Relaxed point defects in CuIn5Te8 (P-42m)

Each is one defect in a periodic cell, named by the atoms that it adds and removes. Nearby atoms may have rearranged, and its site needn't be the most stable one. Unless it was free, the lattice is the bulk crystal's, which may come from another functional.

One Te vacancy (Cu4In20Te31, charge +2), relaxed in r2SCAN+rVV10:
55
Lattice="-12.4135 0 0 0 -12.4135 0 -6.2068 -6.2068 12.4045" pbc="T T T"
Cu -6.225 -12.4 0.037
Cu -12.411 -6.224 0.044
Cu -0.032 -0.028 0.016
Cu -6.544 -6.555 0.5
Te -1.631 -4.597 1.231
Te -4.62 -1.635 1.239
Te -7.84 -10.786 1.253
Te -1.597 -10.801 1.268
Te -10.81 -7.834 1.284
Te -4.541 -7.84 1.273
Te -7.842 -4.553 1.271
Te -10.801 -1.591 1.262
In -3.107 -12.436 2.92
In -6.209 -9.322 2.946
In -12.43 -3.092 2.92
In -9.308 -12.405 2.962
In -12.421 -9.313 2.984
In -9.319 -6.211 2.958
In -3.103 -6.171 2.973
In -6.186 -3.111 2.981
Te -4.821 -11.057 4.738
Te -11.036 -4.791 4.736
Te -13.814 -13.817 4.762
Te -7.593 -13.799 4.766
Te -11.039 -11.048 4.781
Te -13.816 -7.596 4.78
Te -7.588 -7.598 4.76
Te -4.822 -4.827 4.795
In -9.319 -9.329 6.135
In -3.157 -9.299 6.143
In -9.289 -3.132 6.149
In -15.516 -3.113 6.205
Te -10.918 -7.46 7.535
Te -11.016 -13.77 7.609
Te -4.803 -13.776 7.629
Te -13.798 -11.006 7.611
Te -7.484 -10.914 7.594
Te -4.814 -7.561 7.635
Te -13.78 -4.802 7.658
Te -7.571 -4.794 7.657
In -12.804 -8.823 9.031
In -8.834 -12.824 9.067
In -12.367 -15.523 9.476
In -6.116 -15.534 9.462
In -15.52 -12.393 9.473
In -6.126 -9.25 9.522
In -15.535 -6.153 9.46
In -9.25 -6.162 9.508
Te -14.036 -14.053 11.124
Te -17.024 -17.048 11.214
Te -10.806 -17.03 11.188
Te -7.777 -14.072 11.222
Te -17.008 -10.835 11.192
Te -7.841 -7.858 11.178
Te -14.032 -7.805 11.208

One Te vacancy (Cu4In20Te31, charge -2), relaxed in r2SCAN+rVV10:
55
Lattice="-12.4135 0 0 0 -12.4135 0 -6.2068 -6.2068 12.4045" pbc="T T T"
Cu -6.525 -6.538 0.378
Te -7.799 -10.798 1.199
Te -1.615 -10.796 1.221
Te -10.818 -7.776 1.235
Te -4.547 -7.832 1.221
Te -7.821 -4.564 1.235
Te -1.612 -4.587 1.196
Te -10.811 -1.586 1.203
Te -4.614 -1.625 1.226
In -9.294 -12.405 2.898
In -3.088 -12.431 2.921
In -12.388 -9.327 2.919
In -6.209 -9.315 2.924
In -3.062 -6.195 2.927
In -12.416 -3.077 2.916
In -9.303 -6.22 2.953
In -6.193 -3.098 2.966
Te -13.78 -13.771 4.749
Te -7.622 -13.81 4.746
Te -10.947 -10.984 4.736
Te -4.811 -11.023 4.728
Te -13.809 -7.644 4.737
Te -7.565 -7.592 4.75
Te -11.001 -4.779 4.735
Te -4.746 -4.784 4.753
In -15.472 -15.464 6.235
In -15.485 -9.373 6.236
In -9.358 -15.462 6.273
In -9.252 -9.286 6.276
Te -4.853 -13.795 7.592
Te -13.75 -11.008 7.648
Te -11.072 -7.629 7.603
Te -4.805 -7.606 7.589
Te -13.787 -4.824 7.615
Te -7.584 -4.801 7.597
Te -10.96 -13.715 7.722
Te -7.798 -11.102 7.817
In -9.338 -6.245 9.335
In -12.328 -15.506 9.375
In -15.511 -12.376 9.355
In -6.219 -9.363 9.36
In -6.241 -15.49 9.474
In -15.476 -6.264 9.458
In -11.962 -9.624 9.81
In -9.793 -11.921 10.149
Te -14.043 -14.06 11.039
Te -17.036 -17.067 11.078
Te -10.774 -17.046 11.091
Te -7.79 -13.929 11.055
Te -16.986 -10.797 11.094
Te -13.922 -7.828 11.062
Te -7.83 -7.844 11.059
Cu -6.194 -12.384 12.351
Cu -12.4 -6.205 12.363
Cu -6.251 -6.221 12.359

One interstitial Te atom (Cu4In20Te33, charge -2), relaxed in r2SCAN+rVV10:
57
Lattice="-12.4135 0 0 0 -12.4135 0 -6.2068 -6.2068 12.4045" pbc="T T T"
Cu -0.157 -6.413 0.046
Cu -6.177 -6.211 0.028
Cu -6.211 -0.042 0.046
Te -10.764 -2.681 0.896
Te -7.803 -10.762 1.191
Te -1.843 -4.8 1.17
Te -4.544 -1.636 1.212
Te -10.787 -7.852 1.264
Te -1.887 -10.429 1.428
Te -4.678 -7.826 1.36
Te -7.709 -4.646 1.381
Te -11.53 -12.735 2.055
In -12.466 -3.63 2.882
In -3.097 -12.447 2.969
In -6.184 -9.447 3.008
In -9.303 -6.258 3.005
In -6.122 -3.045 3.007
In -12.402 -9.17 3.094
In -3.154 -6.3 3.074
In -9.098 -12.132 3.187
Te -13.693 -14.005 4.596
Te -7.345 -13.625 4.799
Te -4.99 -11.318 4.774
Te -7.508 -7.621 4.779
Te -11.2 -5.222 4.831
Te -4.823 -4.812 4.843
Te -13.672 -7.386 4.879
Te -10.923 -10.772 4.993
In -9.469 -3.018 5.757
In -3.299 -9.198 5.872
In -15.434 -3.116 6.189
In -9.256 -9.08 6.419
Te -13.889 -10.9 7.525
Te -7.755 -4.746 7.546
Te -11.07 -13.752 7.632
Te -4.769 -13.798 7.555
Te -7.599 -10.879 7.803
Te -4.858 -7.529 7.75
Te -13.814 -4.789 7.783
Te -11.032 -7.476 7.852
In -6.268 -15.523 9.262
In -15.401 -12.43 9.314
In -9.391 -12.413 9.438
In -12.508 -9.347 9.438
In -12.35 -15.427 9.481
In -15.597 -6.181 9.547
In -6.153 -9.172 9.615
In -9.227 -6.061 9.553
Te -7.893 -14.129 11.032
Te -17.156 -11.123 11.033
Te -17.015 -16.774 11.092
Te -10.861 -16.995 11.229
Te -14.006 -13.965 11.163
Te -10.84 -10.779 11.151
Te -14.051 -7.821 11.187
Te -7.726 -7.613 11.309
Cu -6.476 -17.996 12.311

One interstitial In atom (Cu4In21Te32, charge +3), relaxed in r2SCAN+rVV10:
57
Lattice="-12.4135 0 0 0 -12.4135 0 -6.2068 -6.2068 12.4045" pbc="T T T"
In -9.318 -9.352 0.079
Cu -0.11 -0.128 0.128
Cu -6.127 -6.153 0.162
Te -1.673 -4.598 1.243
Te -1.657 -10.834 1.256
Te -4.592 -7.87 1.268
Te -7.846 -4.601 1.257
Te -10.819 -1.672 1.261
Te -4.584 -1.683 1.277
Te -7.585 -11.097 1.44
Te -11.06 -7.616 1.435
In -3.109 -12.476 2.975
In -3.115 -6.23 2.964
In -12.456 -3.15 2.959
In -6.203 -3.153 2.978
In -9.415 -12.569 3.072
In -12.531 -9.448 3.068
In -6.112 -9.275 3.077
In -9.234 -6.14 3.068
Te -7.602 -13.871 4.799
Te -13.803 -13.845 4.781
Te -11.026 -11.064 4.825
Te -4.798 -11.08 4.803
Te -7.618 -7.653 4.818
Te -13.835 -7.631 4.793
Te -4.832 -4.874 4.782
Te -11.051 -4.838 4.792
In -15.527 -9.347 6.239
In -9.329 -3.149 6.238
In -3.115 -3.149 6.178
In -9.322 -9.354 6.28
Te -11.055 -13.82 7.619
Te -4.856 -13.818 7.558
Te -13.798 -11.073 7.633
Te -7.59 -11.087 7.648
Te -11.065 -7.612 7.623
Te -4.855 -7.618 7.617
Te -13.798 -4.874 7.595
Te -7.605 -4.878 7.636
In -12.32 -15.662 9.371
In -6.301 -15.454 9.354
In -15.634 -12.374 9.354
In -9.335 -12.447 9.446
In -12.392 -9.363 9.444
In -6.224 -9.342 9.442
In -15.424 -6.356 9.367
In -9.315 -6.285 9.443
Te -17.207 -17.245 10.986
Te -13.84 -13.873 10.992
Te -10.773 -17.068 11.163
Te -7.867 -14.089 11.151
Te -17.014 -10.824 11.153
Te -10.799 -10.847 11.159
Te -14.041 -7.923 11.16
Te -7.831 -7.882 11.152
Cu -6.349 -12.343 12.249
Cu -12.319 -6.378 12.247

One interstitial In atom (Cu4In21Te32, charge +1), loosely relaxed in r2SCAN+rVV10:
57
Lattice="-12.4135 0 0 0 -12.4135 0 -6.2068 -6.2068 12.4045" pbc="T T T"
Cu -6.255 -6.255 0.029
Cu -0.107 -0.139 0.091
In -10.455 -10.408 1.01
Te -1.594 -10.783 1.287
Te -4.576 -7.781 1.278
Te -7.784 -4.562 1.259
Te -1.71 -4.528 1.261
Te -10.803 -1.67 1.267
Te -4.524 -1.735 1.27
Te -7.472 -11.034 1.351
Te -11.063 -7.49 1.439
In -3.11 -12.442 2.922
In -9.358 -12.421 3.009
In -6.116 -9.262 3.005
In -9.242 -6.097 3.017
In -3.142 -6.149 2.993
In -12.449 -3.123 2.957
In -6.221 -3.07 3.003
In -12.529 -9.259 3.131
Te -4.799 -11.068 4.748
Te -13.788 -13.78 4.752
Te -7.662 -13.816 4.816
Te -7.599 -7.612 4.771
Te -11.043 -4.811 4.779
Te -4.827 -4.77 4.825
Te -11.035 -10.989 4.873
Te -13.918 -7.554 4.884
In -15.489 -15.481 6.211
In -9.39 -15.504 6.246
In -3.132 -9.402 6.249
In -9.295 -9.301 6.264
Te -4.782 -13.712 7.587
Te -7.553 -11.019 7.647
Te -11.028 -7.566 7.63
Te -4.834 -7.626 7.574
Te -7.605 -4.789 7.578
Te -13.694 -4.742 7.603
Te -11.071 -13.772 7.674
Te -13.774 -11.055 7.671
In -15.339 -6.321 9.247
In -6.269 -15.375 9.307
In -9.303 -12.393 9.429
In -12.352 -9.329 9.445
In -9.269 -6.194 9.415
In -12.398 -15.491 9.545
In -15.497 -12.415 9.502
In -6.197 -9.281 9.464
Te -17.278 -17.347 10.691
Te -7.823 -14.024 11.132
Te -7.904 -7.888 11.139
Te -13.986 -7.835 11.118
Te -10.727 -17.025 11.153
Te -14.097 -14.084 11.237
Te -10.842 -10.888 11.158
Te -17.002 -10.773 11.156
Cu -6.36 -12.249 12.278
Cu -12.198 -6.377 12.267

One interstitial In atom (Cu4In21Te32, charge +2, atomic moments summing to 0.6 μB), loosely relaxed in r2SCAN+rVV10:
57
Lattice="-12.4135 0 0 0 -12.4135 0 -6.2068 -6.2068 12.4045" pbc="T T T"
Cu -6.249 -6.233 0.029
Cu -12.396 -12.396 0.13
In -10.247 -10.214 0.823
Te -7.802 -4.562 1.249
Te -1.602 -10.739 1.27
Te -4.593 -7.787 1.265
Te -1.714 -4.535 1.265
Te -4.564 -1.694 1.272
Te -10.755 -1.609 1.274
Te -7.525 -11.115 1.415
Te -11.139 -7.501 1.444
In -3.082 -12.44 2.916
In -12.432 -3.104 2.93
In -6.124 -9.252 3.015
In -3.134 -6.181 3.001
In -9.23 -6.122 3.006
In -6.212 -3.106 3.007
In -9.313 -12.532 3.124
In -12.564 -9.289 3.152
Te -13.774 -13.782 4.742
Te -4.808 -11.083 4.727
Te -11.057 -4.828 4.74
Te -11.006 -10.994 4.831
Te -7.603 -7.613 4.776
Te -4.82 -4.795 4.828
Te -7.612 -13.886 4.898
Te -13.918 -7.579 4.907
In -15.489 -15.482 6.194
In -3.16 -9.415 6.261
In -9.296 -9.3 6.277
In -9.415 -3.145 6.264
Te -4.774 -13.695 7.567
Te -4.856 -7.627 7.586
Te -7.634 -4.832 7.612
Te -13.689 -4.748 7.578
Te -11.084 -13.774 7.654
Te -13.787 -11.071 7.665
Te -7.557 -11.006 7.67
Te -11.023 -7.564 7.652
In -15.322 -6.335 9.22
In -6.309 -15.34 9.256
In -9.327 -12.396 9.422
In -12.365 -9.343 9.434
In -12.414 -15.492 9.519
In -15.506 -12.424 9.503
In -6.21 -9.268 9.499
In -9.279 -6.224 9.485
Te -17.242 -17.279 10.65
Te -7.857 -14.046 11.119
Te -14.031 -7.875 11.106
Te -10.775 -17.02 11.164
Te -14.084 -14.076 11.239
Te -10.834 -10.869 11.158
Te -17.009 -10.788 11.165
Te -7.816 -7.815 11.233
Cu -6.399 -12.256 12.235
Cu -12.265 -6.39 12.221

Te in place of one Cu atom (Cu3In20Te33, charge +3), relaxed in r2SCAN+rVV10:
56
Lattice="-12.4135 0 0 0 -12.4135 0 -6.2068 -6.2068 12.4045" pbc="T T T"
Te -0.021 -12.39 -0.001
Te -7.796 -10.802 1.259
Te -1.915 -10.498 1.328
Te -10.844 -7.755 1.275
Te -4.603 -7.819 1.27
Te -7.856 -4.556 1.279
Te -1.62 -4.613 1.258
Te -10.533 -1.878 1.281
Te -4.649 -1.578 1.272
In -9.218 -12.399 3.001
In -3.19 -12.434 3.017
In -6.216 -9.314 2.99
In -12.395 -9.221 3.019
In -9.297 -6.226 2.995
In -3.104 -6.2 2.985
In -12.43 -3.194 2.999
In -6.185 -3.115 2.995
Te -13.767 -13.782 4.717
Te -11.051 -11.064 4.712
Te -7.593 -13.854 4.803
Te -4.829 -10.989 4.819
Te -13.84 -7.581 4.818
Te -7.594 -7.606 4.79
Te -10.976 -4.824 4.801
Te -4.812 -4.827 4.789
In -9.323 -9.347 6.175
In -15.486 -3.098 6.176
In -9.272 -15.56 6.298
In -15.554 -9.273 6.294
Te -11.063 -7.607 7.549
Te -11.048 -13.785 7.581
Te -4.813 -13.773 7.556
Te -7.599 -11.075 7.578
Te -13.795 -11.036 7.606
Te -13.761 -4.819 7.587
Te -4.889 -7.527 7.7
Te -7.54 -4.873 7.74
In -12.382 -15.517 9.398
In -6.146 -15.446 9.43
In -9.311 -12.452 9.395
In -15.52 -12.411 9.393
In -6.232 -9.388 9.411
In -12.417 -9.312 9.392
In -9.385 -6.272 9.421
In -15.442 -6.193 9.42
Te -10.82 -17.039 11.115
Te -16.592 -16.642 11.124
Te -14.023 -14.035 11.099
Te -7.791 -14.007 11.119
Te -17.024 -10.845 11.111
Te -10.805 -10.822 11.099
Te -8.193 -8.237 11.11
Te -13.978 -7.81 11.119
Cu -12.424 -18.602 12.387
Cu -12.446 -12.395 12.367
Cu -6.23 -12.395 12.384

Te in place of one Cu atom (Cu3In20Te33, charge +1), relaxed in r2SCAN+rVV10:
56
Lattice="-12.4135 0 0 0 -12.4135 0 -6.2068 -6.2068 12.4045" pbc="T T T"
Cu -6.25 -12.4 0.016
Cu -6.158 -6.261 0.001
Cu -0.014 -6.169 0.017
Te -7.825 -10.806 1.314
Te -1.968 -10.449 1.343
Te -10.834 -7.767 1.289
Te -4.583 -7.838 1.324
Te -7.746 -4.67 1.252
Te -1.608 -4.592 1.314
Te -4.653 -1.579 1.291
Te -10.596 -1.822 1.367
In -9.267 -12.497 2.986
In -3.126 -12.46 3.009
In -12.368 -9.295 3.006
In -6.214 -9.329 3.013
In -9.278 -6.203 2.979
In -3.086 -6.206 3.005
In -12.335 -3.148 2.988
In -6.211 -3.142 2.982
Te -13.765 -13.808 4.752
Te -7.541 -13.848 4.822
Te -11.016 -11.068 4.75
Te -4.791 -11.017 4.817
Te -13.813 -7.624 4.811
Te -7.606 -7.616 4.804
Te -10.979 -4.872 4.823
Te -4.795 -4.817 4.801
In -15.51 -15.481 6.206
In -9.35 -9.319 6.207
In -9.26 -3.153 6.221
In -15.519 -9.307 6.298
Te -11.012 -13.812 7.572
Te -4.819 -13.731 7.578
Te -7.588 -11.049 7.578
Te -11.104 -7.602 7.58
Te -13.777 -4.826 7.574
Te -13.788 -11.047 7.669
Te -4.857 -7.557 7.699
Te -7.553 -4.865 7.686
In -12.386 -15.526 9.383
In -6.183 -15.474 9.422
In -9.3 -12.441 9.386
In -6.208 -9.393 9.443
In -15.433 -6.208 9.436
In -9.363 -6.237 9.418
In -15.522 -12.438 9.455
In -12.396 -9.317 9.459
Te -16.592 -16.611 11.033
Te -8.227 -8.239 11.035
Te -10.85 -17.049 11.116
Te -13.956 -14.038 11.117
Te -7.781 -13.98 11.119
Te -10.792 -10.876 11.123
Te -16.995 -10.824 11.168
Te -14.007 -7.834 11.166
Te -6.672 -18.163 11.776

Te in place of one Cu atom (Cu3In20Te33, charge +2, atomic moments summing to 0.6 μB), relaxed in r2SCAN+rVV10:
56
Lattice="-12.4135 0 0 0 -12.4135 0 -6.2068 -6.2068 12.4045" pbc="T T T"
Cu -6.219 -12.401 0.001
Cu -0.012 -6.196 -0.001
Te -7.804 -10.814 1.285
Te -10.833 -7.773 1.29
Te -4.629 -7.794 1.306
Te -7.807 -4.608 1.274
Te -1.605 -4.617 1.282
Te -10.561 -1.859 1.291
Te -4.641 -1.581 1.29
Te -1.982 -10.434 1.391
In -9.259 -12.461 2.971
In -3.174 -12.444 3.038
In -6.226 -9.32 3.006
In -12.385 -9.241 3.035
In -9.286 -6.221 2.994
In -3.099 -6.197 3
In -12.371 -3.167 2.972
In -6.194 -3.127 2.994
Te -13.756 -13.798 4.722
Te -11.036 -11.075 4.721
Te -7.579 -13.85 4.802
Te -4.831 -10.998 4.833
Te -13.832 -7.586 4.829
Te -7.605 -7.617 4.808
Te -10.978 -4.842 4.804
Te -4.8 -4.815 4.803
In -15.483 -15.496 6.186
In -9.339 -9.349 6.188
In -15.534 -9.295 6.297
In -9.255 -3.16 6.264
Te -11.019 -13.806 7.576
Te -4.803 -13.746 7.552
Te -7.598 -11.065 7.591
Te -13.787 -11.048 7.631
Te -11.087 -7.617 7.555
Te -13.764 -4.819 7.59
Te -4.868 -7.546 7.697
Te -7.538 -4.874 7.734
In -12.371 -15.523 9.398
In -6.131 -15.45 9.413
In -9.304 -12.458 9.401
In -15.509 -12.431 9.42
In -6.211 -9.391 9.425
In -12.404 -9.326 9.422
In -9.381 -6.281 9.408
In -15.437 -6.205 9.425
Te -10.816 -17.054 11.112
Te -16.593 -16.644 11.079
Te -13.976 -14.031 11.107
Te -7.774 -14.013 11.115
Te -17.01 -10.85 11.131
Te -10.795 -10.85 11.108
Te -8.191 -8.238 11.073
Te -13.978 -7.82 11.133
Te -6.557 -18.279 12.048
Cu -12.417 -12.408 12.379

Cu in place of one Te atom (Cu5In20Te31, charge +1), relaxed in r2SCAN+rVV10:
56
Lattice="-12.4135 0 0 0 -12.4135 0 -6.2068 -6.2068 12.4045" pbc="T T T"
Cu -6.606 -6.614 0.414
Te -4.698 -1.681 1.145
Te -10.819 -1.65 1.147
Te -7.813 -10.83 1.209
Te -1.652 -10.823 1.151
Te -4.605 -7.893 1.217
Te -10.87 -7.787 1.244
Te -1.688 -4.655 1.158
Te -7.88 -4.607 1.208
In -3.09 -12.478 2.864
In -9.338 -12.445 2.874
In -12.432 -9.375 2.893
In -3.159 -6.273 2.944
In -12.47 -3.058 2.875
In -6.213 -9.379 2.965
In -9.372 -6.204 2.969
In -6.254 -3.194 2.955
Te -13.817 -13.8 4.732
Te -7.584 -13.777 4.689
Te -11.016 -11.053 4.704
Te -4.744 -11.061 4.748
Te -13.787 -7.637 4.695
Te -7.611 -7.617 4.729
Te -11.012 -4.677 4.744
Te -4.791 -4.823 4.761
In -15.498 -15.518 6.228
In -9.309 -9.331 6.164
In -9.357 -15.328 6.276
In -15.37 -9.392 6.265
Te -4.748 -7.601 7.543
Te -4.806 -13.757 7.591
Te -11.08 -7.725 7.646
Te -13.733 -4.807 7.603
Te -7.612 -4.735 7.562
Te -7.705 -11.088 7.678
Te -10.983 -13.585 7.791
Te -13.627 -10.988 7.808
In -6.117 -9.37 9.276
In -9.375 -6.148 9.264
In -12.355 -15.446 9.4
In -6.257 -15.413 9.435
In -15.46 -12.394 9.412
In -15.408 -6.265 9.417
In -9.5 -11.759 9.885
In -11.765 -9.505 9.873
Te -7.844 -7.855 10.917
Te -17.118 -17.137 11.042
Te -10.851 -17.089 11.08
Te -14.133 -14.16 11.101
Te -7.985 -13.929 11.095
Te -17.067 -10.867 11.092
Te -13.926 -8.002 11.073
Cu -9.558 -9.532 11.909
Cu -6.267 -12.488 12.303
Cu -12.524 -6.25 12.292
Cu -6.281 -6.282 12.391

Cu in place of one Te atom (Cu5In20Te31, charge -1), relaxed in r2SCAN+rVV10:
56
Lattice="-12.4135 0 0 0 -12.4135 0 -6.2068 -6.2068 12.4045" pbc="T T T"
Cu -6.617 -6.603 0.413
Te -4.686 -1.714 1.133
Te -1.671 -10.854 1.171
Te -7.792 -10.825 1.187
Te -4.602 -7.867 1.204
Te -10.881 -7.764 1.249
Te -7.913 -4.621 1.235
Te -1.672 -4.594 1.166
Te -10.836 -1.639 1.168
In -9.328 -12.427 2.849
In -3.095 -12.522 2.869
In -12.434 -9.384 2.878
In -6.224 -9.357 2.941
In -3.119 -6.248 2.908
In -6.264 -3.181 2.943
In -12.436 -3.082 2.919
In -9.37 -6.241 3.006
Te -7.625 -13.804 4.689
Te -4.779 -11.074 4.701
Te -10.997 -11.044 4.697
Te -13.815 -7.664 4.685
Te -4.773 -4.815 4.734
Te -13.806 -13.786 4.758
Te -7.61 -7.644 4.757
Te -11.019 -4.73 4.785
In -15.493 -15.502 6.223
In -15.415 -9.433 6.231
In -9.315 -9.342 6.241
In -9.383 -15.362 6.297
Te -4.785 -7.625 7.513
Te -7.583 -4.765 7.521
Te -4.824 -13.774 7.578
Te -11.109 -7.649 7.564
Te -13.778 -4.821 7.607
Te -7.745 -11.14 7.721
Te -10.933 -13.618 7.828
Te -13.654 -10.926 7.796
In -9.376 -6.177 9.208
In -6.16 -9.397 9.25
In -12.344 -15.466 9.376
In -6.227 -15.486 9.41
In -15.464 -12.375 9.366
In -15.494 -6.264 9.406
In -11.822 -9.41 9.977
In -9.365 -11.749 10.248
Te -7.85 -7.848 10.911
Te -17.1 -17.117 11.046
Te -10.795 -17.079 11.05
Te -14.118 -14.134 11.068
Te -7.815 -14.053 11.098
Te -17.039 -10.831 11.07
Te -14.021 -7.843 11.073
Cu -9.589 -9.564 11.778
Cu -6.253 -12.41 12.301
Cu -12.446 -6.223 12.282
Cu -6.279 -6.27 12.368

Cu in place of one Te atom (Cu5In20Te31, charge -3), relaxed in r2SCAN+rVV10:
56
Lattice="-12.4135 0 0 0 -12.4135 0 -6.2068 -6.2068 12.4045" pbc="T T T"
Cu -6.21 -12.378 0.04
Cu -6.248 -6.221 0.008
Cu -0.056 -6.248 0.064
Te -10.725 -1.609 1.106
Te -1.587 -10.701 1.16
Te -7.819 -4.65 1.339
Te -1.657 -4.589 1.271
Te -4.584 -1.601 1.256
Te -7.903 -10.945 1.402
Te -10.951 -7.874 1.398
Te -4.704 -7.798 1.374
In -3.057 -12.298 2.832
In -12.315 -3.057 2.81
In -6.385 -9.319 3.025
In -9.31 -6.346 2.996
In -3.093 -6.225 3.015
In -6.194 -3.091 2.98
In -9.74 -12.332 3.219
In -12.221 -9.76 3.262
Te -13.541 -13.538 4.623
Te -7.574 -13.788 4.692
Te -4.745 -10.984 4.737
Te -13.784 -7.608 4.72
Te -10.987 -4.74 4.718
Te -4.668 -4.664 4.803
Cu -11.513 -11.65 4.873
Te -7.97 -7.94 4.909
In -9.244 -15.455 6.142
In -10.05 -9.924 6.066
In -15.304 -15.305 6.163
In -15.485 -9.229 6.176
Te -10.99 -13.689 7.518
Te -4.762 -13.708 7.564
Te -7.622 -10.899 7.616
Te -4.809 -7.563 7.637
Te -13.734 -4.76 7.582
Te -7.61 -4.792 7.642
Te -13.778 -10.943 7.657
Te -11.009 -7.517 7.653
In -12.312 -15.457 9.41
In -6.137 -15.471 9.381
In -9.219 -12.355 9.38
In -12.333 -9.205 9.448
In -15.464 -6.15 9.396
In -15.487 -12.389 9.456
In -6.188 -9.337 9.455
In -9.337 -6.187 9.483
Te -16.973 -16.979 11.103
Te -14.011 -14.046 11.12
Te -7.8 -14.03 11.092
Te -10.832 -10.869 11.111
Te -13.997 -7.772 11.129
Te -7.759 -7.769 11.128
Te -10.79 -16.961 11.206
Te -17.035 -10.886 11.182
Cu -18.586 -18.564 12.398

Cu in place of one Te atom (Cu5In20Te31, charge -2, atomic moments summing to 0.6 μB), loosely relaxed in r2SCAN+rVV10:
56
Lattice="-12.4135 0 0 0 -12.4135 0 -6.2068 -6.2068 12.4045" pbc="T T T"
Cu -6.231 -12.402 0.038
Cu -6.228 -6.226 0.037
Cu -0.049 -6.222 0.048
Te -1.619 -10.712 1.112
Te -10.764 -1.579 1.137
Te -1.65 -4.591 1.28
Te -4.6 -1.588 1.278
Te -7.885 -10.887 1.371
Te -10.907 -7.842 1.356
Te -4.677 -7.808 1.386
Te -7.812 -4.654 1.353
In -3.063 -12.286 2.842
In -12.329 -3.071 2.845
In -6.355 -9.303 3.048
In -9.298 -6.339 3.023
In -3.052 -6.251 3.03
In -6.223 -3.063 2.997
In -9.741 -12.226 3.112
In -12.174 -9.793 3.081
Te -13.547 -13.533 4.633
Te -7.673 -13.73 4.68
Te -13.709 -7.718 4.678
Te -10.999 -4.753 4.734
Te -4.753 -10.996 4.752
Te -4.643 -4.641 4.796
Cu -11.522 -11.58 4.868
Te -7.955 -7.939 4.931
In -9.962 -9.947 6.127
In -9.273 -15.456 6.162
In -15.305 -15.298 6.198
In -15.473 -9.249 6.18
Te -11.005 -13.702 7.562
Te -4.765 -13.701 7.583
Te -7.585 -10.96 7.635
Te -11.017 -7.57 7.64
Te -4.807 -7.563 7.61
Te -13.731 -4.776 7.578
Te -7.612 -4.79 7.629
Te -13.769 -10.955 7.668
In -12.346 -15.469 9.42
In -6.16 -15.473 9.383
In -9.236 -12.355 9.413
In -6.187 -9.324 9.438
In -15.475 -6.159 9.392
In -15.484 -12.379 9.481
In -12.343 -9.219 9.475
In -9.343 -6.208 9.451
Te -16.986 -16.985 11.09
Te -14.001 -14.037 11.142
Te -7.798 -14.025 11.106
Te -10.826 -10.858 11.145
Te -14.026 -7.784 11.136
Te -7.772 -7.782 11.107
Te -10.823 -17 11.174
Te -17.028 -10.841 11.19
Cu -6.191 -18.571 12.37

Cu in place of one In atom (Cu5In19Te32, charge -2), relaxed in r2SCAN+rVV10:
56
Lattice="-12.4135 0 0 0 -12.4135 0 -6.2068 -6.2068 12.4045" pbc="T T T"
Cu -6.226 -6.212 0.007
Te -7.793 -10.825 1.281
Te -1.584 -10.784 1.272
Te -10.852 -7.77 1.303
Te -4.638 -7.82 1.285
Te -7.838 -4.618 1.273
Te -1.628 -4.578 1.267
Te -10.804 -1.567 1.284
Te -4.602 -1.605 1.281
In -3.091 -12.394 2.955
In -9.386 -12.316 3.021
In -12.322 -9.394 3.027
In -6.303 -9.235 3.024
In -9.226 -6.3 3.023
In -3.101 -6.228 2.957
In -12.393 -3.104 2.958
In -6.23 -3.11 2.959
Te -13.806 -13.811 4.773
Te -7.627 -13.815 4.755
Te -4.804 -11.001 4.75
Te -13.809 -7.628 4.759
Te -10.995 -4.817 4.755
Te -4.808 -4.814 4.769
Te -10.883 -10.894 4.897
Te -7.725 -7.732 4.896
In -15.521 -15.514 6.234
In -9.311 -15.522 6.22
In -15.516 -9.314 6.222
Cu -9.317 -9.301 6.201
Te -7.735 -10.886 7.505
Te -10.905 -7.716 7.493
Te -11.027 -13.792 7.629
Te -4.854 -13.769 7.609
Te -4.831 -7.597 7.629
Te -13.787 -4.838 7.632
Te -7.601 -4.827 7.648
Te -13.797 -11.02 7.653
In -12.383 -15.529 9.445
In -6.216 -15.509 9.444
In -15.529 -12.409 9.446
In -9.236 -12.33 9.368
In -6.294 -9.387 9.37
In -12.304 -9.239 9.377
In -9.383 -6.312 9.372
In -15.509 -6.243 9.446
Te -10.781 -17.056 11.118
Te -16.999 -17.017 11.122
Te -14.014 -14.032 11.125
Te -7.821 -13.991 11.117
Te -10.827 -10.851 11.111
Te -17.045 -10.8 11.118
Te -13.973 -7.839 11.121
Te -7.774 -7.791 11.106
Cu -18.614 -18.6 12.402
Cu -6.231 -12.39 12.4
Cu -12.402 -6.213 12.401

In in place of one Te atom (Cu4In21Te31, charge +1), relaxed in r2SCAN+rVV10:
56
Lattice="-12.4135 0 0 0 -12.4135 0 -6.2068 -6.2068 12.4045" pbc="T T T"
Cu -0.039 -0.032 0.046
Cu -6.601 -6.589 0.425
Te -7.798 -10.786 1.226
Te -1.666 -10.843 1.214
Te -4.589 -7.849 1.225
Te -1.613 -4.652 1.222
Te -7.895 -4.603 1.241
Te -4.721 -1.662 1.209
Te -10.825 -1.634 1.212
Te -10.822 -7.809 1.286
In -3.08 -12.494 2.918
In -9.327 -12.398 2.889
In -12.424 -9.371 2.918
In -12.426 -3.069 2.945
In -6.206 -9.337 2.97
In -9.35 -6.224 3.012
In -3.127 -6.246 2.956
In -6.276 -3.183 2.988
Te -7.605 -13.772 4.716
Te -11.02 -11.054 4.738
Te -4.759 -11.052 4.741
Te -13.793 -7.636 4.716
Te -13.804 -13.798 4.778
Te -7.604 -7.627 4.774
Te -4.784 -4.818 4.77
Te -11.011 -4.716 4.79
In -15.505 -15.502 6.226
In -15.419 -9.376 6.233
In -9.334 -9.331 6.213
In -9.337 -15.373 6.27
Te -4.795 -7.597 7.524
Te -11.086 -7.549 7.518
Te -7.568 -4.765 7.536
Te -4.801 -13.743 7.595
Te -7.629 -11.092 7.62
Te -13.761 -4.792 7.618
Te -10.938 -13.634 7.832
Te -13.657 -10.928 7.801
In -9.368 -6.129 9.245
In -6.11 -9.386 9.283
In -12.361 -15.486 9.445
In -6.166 -15.502 9.378
In -15.469 -12.378 9.428
In -15.521 -6.196 9.371
In -12.217 -9.145 9.711
In -9.189 -12.253 9.82
Te -7.815 -7.815 10.927
Te -17.099 -17.11 11.077
Te -10.799 -17.081 11.106
Te -14.121 -14.135 11.107
Te -17.05 -10.843 11.12
Te -14.152 -7.77 11.15
Te -7.741 -14.177 11.189
In -9.914 -9.881 11.309
Cu -12.474 -6.21 12.324
Cu -6.21 -12.47 12.355
